Relaxed structures from a DFT study of Ga on Al's site at the threading mixed (a+c) dislocation in AlN (P63mc)

They can include metastable forms and reference structures, such as a clean host or a free molecule. Learned potentials proposed many of the starting structures, and made any amorphous part.

The defect in the dipole's cell (Al335GaN336, charge +2), relaxed in r2SCAN:
672
Lattice="18.421 -18.8895 1.8583 18.7425 18.8895 -2.6399 0 0 9.9566" pbc="T T T"
N 21.321 8.983 -1.513
N 16.709 11.741 -1.479
N 22.893 11.66 -1.541
N 19.83 11.699 -1.428
N 15.283 14.507 -1.39
Al 27.474 7.295 -1.33
N 18.454 14.421 -1.263
N 21.547 14.379 -1.289
Al 25.934 9.88 -1.243
Al 13.505 9.93 -1.143
Al 26.065 4.596 -0.952
Al 15.12 7.197 -0.993
Al 24.436 7.221 -1.038
Al 22.875 9.88 -0.985
Al 24.457 12.533 -1.014
N 20.373 17.098 -0.994
N 17.286 17.155 -0.995
Al 18.268 7.212 -0.875
Al 21.374 7.205 -0.889
Al 16.661 9.914 -0.941
Al 19.79 9.896 -0.886
Al 15.141 12.645 -0.948
Al 16.845 4.512 -0.787
Al 23.042 4.526 -0.801
Al 18.3 12.598 -0.803
Al 21.403 12.573 -0.824
Al 34.484 0.97 -0.681
Al 31.416 1.213 -0.656
Al 27.904 2.054 -0.713
Al 19.968 4.519 -0.749
Al 18.69 1.819 -0.563
Al 21.777 1.82 -0.574
Al 24.853 1.855 -0.627
Al 16.945 15.331 -0.623
Al 20.06 15.283 -0.591
Al 29.547 -0.48 -0.487
Al 23.59 -0.88 -0.353
N 31.754 4.605 -0.449
Al 26.65 -0.805 -0.349
Al 18.896 18.007 -0.298
Al 33.368 3.701 -0.203
Al 25.464 -3.572 -0.083
Al 9.438 0.456 -0.076
N 30.41 -4.282 0.005
Al 6.544 0.779 0.046
Al 3.484 0.867 0.047
N 7.09 4.414 -0.019
Al 28.66 -3.483 0.147
Al 27.197 -6.256 0.205
Al 13.184 -3.674 0.237
N 8.84 7.099 0.307
Al 5.424 3.538 0.378
N 29.016 4.654 0.422
N 10.376 4.268 0.482
N 27.464 7.257 0.548
N 10.415 9.916 0.47
Al 30.366 -6.146 0.564
N 8.717 -4.653 0.637
Al 8.618 3.432 0.598
N 25.908 9.885 0.643
Al 11.772 -6.353 0.717
Al 7.197 6.205 0.7
N 11.973 7.112 0.661
N 7.171 -7.263 0.803
Al 30.563 3.8 0.765
N 24.432 7.212 0.849
N 13.528 9.939 0.773
N 32.627 -1.6 0.921
N 26.092 4.562 0.935
N 15.137 7.187 0.92
N 22.858 9.889 0.907
N 24.412 12.563 0.873
Al 10.255 -8.987 1
Al 10.273 -3.855 1.003
N 13.689 4.407 0.971
Al 10.367 6.118 1.047
Al 29.046 6.425 0.956
N 18.282 7.204 1.029
N 21.38 7.2 1.007
N 16.672 9.918 0.966
N 19.786 9.903 1.013
N 15.161 12.661 0.961
Al 32.205 -3.445 1.09
N 16.869 4.491 1.121
N 23.068 4.51 1.092
Al 27.482 9.03 1.084
N 18.287 12.619 1.1
N 21.372 12.598 1.072
Al 8.743 -6.395 1.213
N 5.814 -4.57 1.165
N 34.477 1.035 1.224
N 31.403 1.394 1.222
N 27.949 1.991 1.183
N 19.993 4.504 1.152
Al 11.945 8.963 1.205
N 12.507 1.607 1.331
N 15.617 1.76 1.322
N 18.717 1.8 1.34
N 21.808 1.803 1.326
N 24.887 1.83 1.27
N 20.008 15.32 1.31
N 16.904 15.357 1.282
N 29.545 -0.531 1.372
Al 13.565 6.251 1.425
Al 25.993 6.364 1.377
Al 24.414 8.994 1.4
Al 13.528 11.767 1.366
N 7.786 -1.962 1.495
N 23.621 -0.897 1.547
N 26.676 -0.832 1.543
Al 12.171 3.434 1.547
Al 27.664 3.781 1.509
Al 15.086 9.012 1.465
Al 22.91 11.657 1.548
N 4.713 -1.834 1.595
N 11.315 -1.337 1.63
N 14.358 -0.997 1.639
N 17.451 -0.919 1.579
N 20.539 -0.907 1.551
Al 34.266 -0.802 1.588
Al 16.725 6.309 1.608
Al 22.938 6.312 1.581
Al 18.23 9.007 1.589
Al 21.338 8.992 1.57
Al 16.701 11.713 1.59
N 18.842 18.05 1.6
N 22.311 -14.389 1.699
N 19.185 -14.342 1.704
Al 7.377 -3.742 1.728
Al 31.314 -0.531 1.747
Al 15.333 3.579 1.726
Al 24.627 3.638 1.696
N 33.36 3.807 1.678
Al 19.85 6.31 1.653
Al 19.831 11.686 1.651
Al 15.279 14.428 1.674
N 16.123 -14.272 1.847
N 19.258 -3.614 1.764
N 22.362 -3.618 1.752
N 25.496 -3.591 1.825
N 9.413 0.488 1.788
Al 18.463 3.612 1.792
Al 21.561 3.612 1.782
Al 18.441 14.387 1.81
Al 21.537 14.357 1.794
Al 18.827 -17.982 1.919
N 20.928 -11.687 1.862
N 24.079 -11.737 1.929
N 22.555 -9.02 1.937
N 20.95 -6.316 1.883
N 24.078 -6.321 1.929
N 16.185 -3.633 1.869
N 6.552 0.819 1.936
N 3.499 0.897 1.945
Al 26.47 0.994 1.917
Al 29.553 1.34 1.935
N 17.828 -11.645 1.952
N 19.434 -8.99 1.955
N 17.852 -6.307 1.964
Al 4.384 -3.641 1.974
N 28.678 -3.477 2.04
Al 14.135 0.832 2.015
Al 17.207 0.897 2.002
Al 20.292 0.906 1.994
Al 23.379 0.918 1.971
Al 33.046 2.02 1.985
N 16.345 -8.98 2.128
N 25.702 -9.028 2.065
N 27.228 -6.263 2.115
N 13.158 -3.757 2.105
Al 17.283 17.11 2.083
Al 20.356 17.07 2.082
Al 20.721 -15.297 2.194
N 14.756 -11.621 2.235
N 14.787 -6.337 2.188
Al 19.027 -1.802 2.221
Al 22.11 -1.802 2.204
Al 25.196 -1.768 2.225
Al 28.279 -1.648 2.224
Al 11.174 0.523 2.175
Al 17.646 -15.26 2.263
Al 15.954 -1.822 2.289
Al 9.477 -1.472 2.33
Al 6.334 -1.015 2.272
Al 3.233 -0.924 2.321
N 5.444 3.573 2.285
Al 19.372 -12.58 2.433
Al 22.473 -12.618 2.416
Al 20.826 -4.507 2.388
Al 23.945 -4.502 2.418
Al 12.901 -1.966 2.397
Al 20.988 -9.902 2.508
N 13.276 -8.966 2.453
Al 19.414 -7.197 2.526
Al 22.515 -7.213 2.502
N 30.415 -6.138 2.487
Al 17.75 -4.503 2.459
N 8.629 3.436 2.487
Al 16.32 -12.533 2.617
Al 17.907 -9.874 2.61
Al 24.11 -9.933 2.559
Al 25.654 -7.202 2.614
N 11.723 -6.339 2.596
Al 27.121 -4.425 2.572
Al 8.188 1.595 2.645
Al 5.104 1.744 2.645
Al 2.021 1.802 2.639
N 30.485 3.677 2.551
N 7.226 6.226 2.609
N 11.74 -11.584 2.705
Al 16.353 -7.197 2.694
Al 14.726 -4.544 2.657
Al 27.252 -9.953 2.758
N 10.146 -3.662 2.776
Al 32.018 4.629 2.783
N 8.86 8.933 2.817
Al 14.845 -9.851 2.876
N 10.215 -8.99 2.881
Al 28.805 -7.131 2.877
N 29.006 6.345 2.854
Al 13.288 -12.508 3.007
Al 13.306 -7.195 3.016
N 32.173 -3.449 2.972
Al 7.098 4.375 3.043
N 10.424 6.123 2.97
N 27.444 8.978 2.966
N 8.691 -6.359 3.091
Al 11.707 -4.547 3.108
Al 30.438 -4.32 3.089
N 11.98 8.956 3.122
Al 11.804 -9.829 3.288
N 13.593 6.239 3.336
N 25.96 6.32 3.259
N 24.384 8.968 3.288
N 13.551 11.781 3.283
N 12.151 3.447 3.438
Al 8.812 7.083 3.368
N 15.103 9.013 3.376
N 22.895 11.658 3.437
Al 10.269 -7.232 3.463
N 34.217 -0.77 3.473
N 27.667 3.749 3.451
Al 29.258 4.633 3.507
N 16.724 6.297 3.513
N 22.914 6.283 3.476
N 18.231 9.006 3.493
N 21.324 8.982 3.465
Al 10.387 9.901 3.532
N 16.715 11.73 3.5
N 19.833 11.697 3.55
N 7.278 -3.662 3.594
N 31.303 -0.555 3.619
N 15.314 3.56 3.633
N 24.608 3.602 3.588
Al 10.429 4.295 3.57
N 19.834 6.293 3.553
Al 27.514 7.243 3.626
N 15.309 14.471 3.587
N 18.438 3.588 3.696
N 21.534 3.582 3.681
Al 11.955 7.117 3.721
Al 25.946 9.864 3.732
N 18.458 14.419 3.715
N 21.548 14.378 3.689
N 18.836 -17.949 3.82
Al 8.835 -4.616 3.753
N 26.447 0.969 3.818
N 29.53 1.297 3.811
Al 13.506 9.927 3.835
Al 7.221 -7.246 3.902
N 4.316 -3.598 3.866
Al 32.644 -1.704 3.915
N 14.109 0.799 3.91
N 17.175 0.865 3.901
N 20.257 0.875 3.896
N 23.347 0.886 3.874
N 33.029 2.056 3.864
Al 24.449 7.218 3.941
Al 13.666 4.448 4.032
Al 26.102 4.604 4.015
Al 15.121 7.195 3.986
Al 16.664 9.908 4.038
Al 22.88 9.877 3.993
Al 24.461 12.527 3.963
Al 15.15 12.626 4.036
N 20.373 17.099 3.985
N 17.286 17.155 3.987
N 20.735 -15.27 4.097
N 18.99 -1.834 4.12
N 22.08 -1.831 4.106
N 25.177 -1.798 4.126
N 28.257 -1.694 4.12
N 11.155 0.553 4.051
Al 18.271 7.209 4.104
Al 21.379 7.204 4.089
Al 19.793 9.894 4.092
N 17.653 -15.229 4.157
N 15.915 -1.861 4.185
N 9.423 -1.377 4.232
N 6.274 -0.962 4.175
N 3.173 -0.879 4.221
Al 31.414 1.212 4.231
Al 16.847 4.511 4.191
Al 19.974 4.518 4.229
Al 23.06 4.524 4.172
Al 18.302 12.596 4.175
Al 21.406 12.572 4.154
N 19.37 -12.56 4.329
N 22.484 -12.594 4.319
Al 5.829 -4.592 4.263
N 20.8 -4.527 4.289
N 23.936 -4.519 4.326
N 12.883 -2.021 4.276
Al 34.486 0.971 4.294
Al 27.905 2.018 4.27
N 20.982 -9.893 4.407
N 19.39 -7.205 4.422
N 22.509 -7.217 4.406
N 17.71 -4.53 4.353
Al 29.584 -0.515 4.44
Al 12.508 1.673 4.402
Al 15.599 1.79 4.397
Al 18.691 1.819 4.415
Al 21.778 1.821 4.404
Al 24.855 1.856 4.351
Al 16.948 15.325 4.355
Al 20.062 15.283 4.388
Al 17.366 -17.04 4.543
N 16.304 -12.507 4.5
N 17.884 -9.868 4.502
N 24.122 -9.925 4.466
N 25.668 -7.209 4.527
N 14.665 -4.581 4.541
N 27.131 -4.451 4.49
N 8.135 1.656 4.536
N 1.969 1.843 4.54
N 5.058 1.79 4.545
N 16.31 -7.21 4.582
Al 7.735 -2.038 4.593
Al 20.513 -0.89 4.627
Al 23.593 -0.879 4.624
Al 26.661 -0.804 4.618
N 31.903 4.694 4.639
Al 4.686 -1.866 4.672
Al 11.289 -1.211 4.725
Al 14.344 -0.952 4.714
Al 17.431 -0.894 4.656
Al 18.894 18.007 4.682
Al 19.242 -14.37 4.786
Al 22.341 -14.416 4.773
N 14.807 -9.852 4.759
N 28.842 -7.138 4.797
Al 19.242 -3.595 4.843
Al 22.336 -3.602 4.825
Al 33.459 3.717 4.837
Al 16.21 -14.303 4.918
N 13.262 -12.503 4.887
Al 20.95 -11.697 4.941
N 13.246 -7.227 4.9
Al 25.465 -3.571 4.894
Al 9.439 0.456 4.903
Al 17.879 -11.652 5.041
Al 24.078 -11.749 4.998
Al 19.45 -8.985 5.036
Al 22.551 -9.018 5.011
Al 17.859 -6.29 5.047
Al 20.942 -6.303 4.96
Al 24.057 -6.31 5.002
N 11.623 -4.628 4.977
N 30.417 -4.286 4.99
Al 16.183 -3.603 4.954
Al 6.545 0.779 5.025
Al 3.486 0.867 5.025
N 7.091 4.415 4.959
Al 25.681 -9.032 5.133
Al 28.653 -3.482 5.117
N 11.754 -9.868 5.167
Al 16.381 -8.967 5.214
Al 27.196 -6.258 5.183
Al 13.184 -3.677 5.216
Al 14.838 -11.615 5.312
N 10.21 -7.274 5.343
Al 14.81 -6.31 5.283
N 8.841 7.099 5.286
Al 5.427 3.538 5.357
N 10.415 9.916 5.449
Al 30.366 -6.156 5.543
Al 30.83 3.481 5.546
N 10.377 4.268 5.461
N 27.482 7.224 5.504
Al 13.327 -8.965 5.551
N 8.718 -4.661 5.614
Al 8.618 3.432 5.576
N 11.973 7.112 5.639
N 25.911 9.876 5.615
Al 11.773 -6.36 5.696
Al 7.198 6.205 5.678
Al 11.825 -11.595 5.788
N 7.177 -7.275 5.783
N 32.669 -1.67 5.821
N 29.214 4.534 5.768
N 24.445 7.206 5.829
N 13.528 9.94 5.751
N 13.689 4.407 5.949
N 26.107 4.557 5.892
N 15.137 7.188 5.899
N 16.671 9.921 5.946
N 22.861 9.887 5.885
N 24.414 12.56 5.85
N 15.154 12.669 5.946
Al 10.267 -9.003 5.981
Al 10.274 -3.863 5.979
Al 32.207 -3.515 6.01
Al 10.368 6.119 6.026
Al 29.071 6.456 5.979
N 18.283 7.205 6.008
N 21.384 7.199 5.985
Al 27.484 9.015 6.05
N 19.787 9.903 5.991
N 5.816 -4.574 6.143
N 31.284 1.727 6.07
N 16.87 4.492 6.099
N 19.995 4.504 6.13
N 23.075 4.508 6.066
N 18.286 12.619 6.077
N 21.373 12.597 6.05
Al 8.747 -6.404 6.191
N 34.437 1.031 6.205
N 27.942 1.921 6.153
Al 11.945 8.963 6.184
N 29.546 -0.552 6.327
N 12.507 1.607 6.31
N 15.617 1.76 6.301
N 18.718 1.8 6.318
N 21.809 1.804 6.305
N 24.89 1.83 6.254
Al 13.525 11.768 6.347
N 20.006 15.32 6.289
N 16.898 15.357 6.26
N 17.311 -16.998 6.443
Al 13.565 6.252 6.404
Al 26.006 6.352 6.358
Al 15.085 9.013 6.444
Al 24.417 8.991 6.378
N 7.786 -1.965 6.473
N 20.54 -0.906 6.528
N 23.621 -0.897 6.524
N 26.674 -0.84 6.516
Al 12.171 3.434 6.525
Al 27.604 3.681 6.502
Al 21.339 8.991 6.547
Al 22.911 11.656 6.526
N 4.713 -1.835 6.573
N 11.316 -1.336 6.609
N 14.358 -0.996 6.617
N 17.451 -0.918 6.556
Al 34.252 -0.816 6.558
Al 16.726 6.31 6.586
Al 19.851 6.311 6.631
Al 22.942 6.31 6.557
Al 18.23 9.009 6.568
Al 16.698 11.719 6.571
Al 19.83 11.686 6.629
Al 15.259 14.448 6.649
N 18.84 18.05 6.578
N 22.315 -14.388 6.678
N 19.199 -14.338 6.683
Al 7.379 -3.745 6.705
N 19.259 -3.612 6.742
N 22.362 -3.617 6.73
Al 15.333 3.579 6.704
Al 24.628 3.639 6.676
N 33.318 3.809 6.729
N 16.157 -14.261 6.811
N 20.931 -11.685 6.841
N 16.185 -3.632 6.847
N 25.495 -3.594 6.803
Ga 31.267 -0.919 6.817
N 9.412 0.486 6.766
Al 18.464 3.613 6.769
Al 21.564 3.613 6.759
Al 18.437 14.387 6.788
Al 21.536 14.357 6.772
Al 18.831 -17.984 6.899
N 24.081 -11.736 6.907
N 17.837 -11.638 6.933
N 19.437 -8.988 6.933
N 22.556 -9.019 6.915
N 17.854 -6.304 6.942
N 20.951 -6.315 6.861
N 24.078 -6.322 6.907
N 6.551 0.818 6.914
N 3.495 0.897 6.924
Al 26.461 0.976 6.91
Al 29.553 1.273 6.866
N 25.702 -9.028 7.044
Al 4.386 -3.643 6.952
N 28.676 -3.473 7.014
Al 14.135 0.833 6.993
Al 17.207 0.898 6.98
Al 20.292 0.907 6.973
Al 23.378 0.918 6.95
Al 33.006 2.007 6.964
N 16.35 -8.972 7.103
N 27.228 -6.264 7.093
N 13.158 -3.757 7.083
N 30.152 4.13 7.103
Al 17.282 17.108 7.058
Al 20.354 17.07 7.061
Al 17.666 -15.258 7.237
Al 20.728 -15.297 7.174
N 14.769 -11.595 7.199
N 14.787 -6.335 7.166
Al 19.027 -1.801 7.199
Al 22.109 -1.802 7.182
Al 25.19 -1.774 7.202
Al 28.25 -1.66 7.212
Al 11.174 0.523 7.154
Al 15.955 -1.821 7.267
Al 9.48 -1.477 7.309
Al 6.335 -1.016 7.25
Al 3.233 -0.925 7.299
N 5.441 3.573 7.264
Al 19.377 -12.577 7.412
Al 22.475 -12.617 7.395
N 13.276 -8.964 7.433
Al 17.751 -4.501 7.437
Al 20.826 -4.506 7.366
Al 23.944 -4.503 7.397
Al 12.902 -1.965 7.375
Al 20.99 -9.901 7.486
Al 24.11 -9.933 7.537
Al 19.415 -7.194 7.504
Al 22.515 -7.213 7.48
N 30.413 -6.138 7.464
N 8.628 3.436 7.465
Al 16.325 -12.519 7.589
Al 17.91 -9.869 7.588
Al 25.654 -7.202 7.592
N 11.72 -6.339 7.574
Al 14.726 -4.542 7.635
Al 27.12 -4.428 7.551
Al 8.187 1.594 7.623
Al 5.103 1.743 7.624
Al 2.016 1.801 7.619
Al 31.899 4.745 7.648
N 7.225 6.226 7.588
N 11.733 -11.589 7.666
Al 27.252 -9.953 7.737
Al 16.355 -7.191 7.671
N 10.145 -3.66 7.752
N 28.953 6.452 7.842
N 8.86 8.933 7.795
Al 14.853 -9.837 7.852
N 10.214 -8.992 7.86
Al 28.804 -7.132 7.857
N 32.149 -3.421 7.913
N 10.424 6.123 7.948
N 27.422 9.007 7.934
Al 13.311 -12.459 7.998
Al 13.305 -7.191 7.995
Al 7.097 4.374 8.022
N 8.691 -6.359 8.069
Al 11.706 -4.545 8.086
Al 30.434 -4.319 8.066
N 11.98 8.957 8.101
N 25.95 6.321 8.246
Al 11.804 -9.829 8.261
N 27.539 3.691 8.34
N 13.593 6.24 8.314
Al 8.812 7.083 8.346
N 24.379 8.972 8.268
N 13.549 11.785 8.263
Al 10.267 -7.233 8.442
N 12.151 3.448 8.416
N 15.102 9.015 8.355
N 34.207 -0.776 8.45
Al 10.429 4.295 8.548
Al 29.022 4.742 8.53
N 16.723 6.298 8.491
N 19.83 6.294 8.531
N 22.905 6.283 8.452
N 18.228 9.01 8.471
Al 10.387 9.903 8.511
N 7.278 -3.663 8.571
N 15.313 3.56 8.611
N 24.576 3.601 8.57
Al 8.835 -4.616 8.732
N 31.285 -0.571 8.666
N 18.434 3.588 8.673
N 21.523 3.582 8.659
Al 11.955 7.118 8.699
N 18.824 -17.947 8.8
N 4.316 -3.599 8.844
N 26.458 0.96 8.812
N 29.577 1.38 8.765
N 32.995 2.018 8.834
Al 7.223 -7.252 8.878
N 14.109 0.8 8.888
N 17.175 0.865 8.879
N 20.257 0.874 8.874
N 23.347 0.883 8.851
Al 32.665 -1.682 8.994
N 11.155 0.554 9.029
Al 13.665 4.449 9.01
N 20.726 -15.27 9.077
N 17.624 -15.225 9.135
N 18.99 -1.833 9.098
N 22.079 -1.832 9.084
N 25.173 -1.8 9.104
N 28.251 -1.675 9.094
Al 5.829 -4.594 9.24
N 15.915 -1.86 9.163
N 9.424 -1.378 9.211
N 6.274 -0.963 9.153
N 3.173 -0.879 9.199
N 19.365 -12.562 9.309
N 22.482 -12.594 9.297
N 17.71 -4.529 9.331
N 20.8 -4.527 9.267
N 23.936 -4.519 9.305
N 12.884 -2.019 9.253
N 20.982 -9.894 9.386
N 24.121 -9.925 9.445
N 19.39 -7.205 9.401
N 22.509 -7.218 9.384
Al 12.507 1.674 9.38
Al 15.598 1.791 9.375
Al 17.349 -17.039 9.52
N 16.291 -12.502 9.478
N 17.883 -9.866 9.48
N 25.669 -7.207 9.505
N 14.665 -4.578 9.519
N 27.133 -4.445 9.467
N 8.135 1.656 9.514
N 1.966 1.842 9.517
N 5.057 1.789 9.523
N 16.312 -7.204 9.56
Al 7.735 -2.039 9.572
Al 17.431 -0.893 9.634
Al 20.512 -0.89 9.606
N 14.812 -9.834 9.739
Al 4.686 -1.867 9.65
Al 11.29 -1.211 9.703
Al 14.345 -0.951 9.693
Al 19.229 -14.371 9.765
Al 22.337 -14.417 9.752
N 28.842 -7.137 9.776
Al 19.243 -3.594 9.821
Al 22.336 -3.602 9.803
Al 16.19 -14.292 9.927
N 13.251 -12.4 9.875
Al 20.947 -11.698 9.919
N 13.246 -7.216 9.878
Al 20.942 -6.304 9.939
Al 16.183 -3.602 9.933
Al 17.874 -11.652 10.018
Al 24.077 -11.75 9.976
Al 19.45 -8.985 10.015
Al 22.551 -9.018 9.99
Al 17.861 -6.287 10.026
Al 24.057 -6.31 9.98
N 11.621 -4.622 9.955
N 11.744 -9.837 10.141
Al 25.682 -9.032 10.111
Al 16.386 -8.959 10.195
Al 14.845 -11.587 10.308
N 10.206 -7.26 10.321
Al 14.811 -6.305 10.261
Al 13.326 -8.952 10.527
Al 11.797 -11.547 10.795
N 17.303 -17 11.415
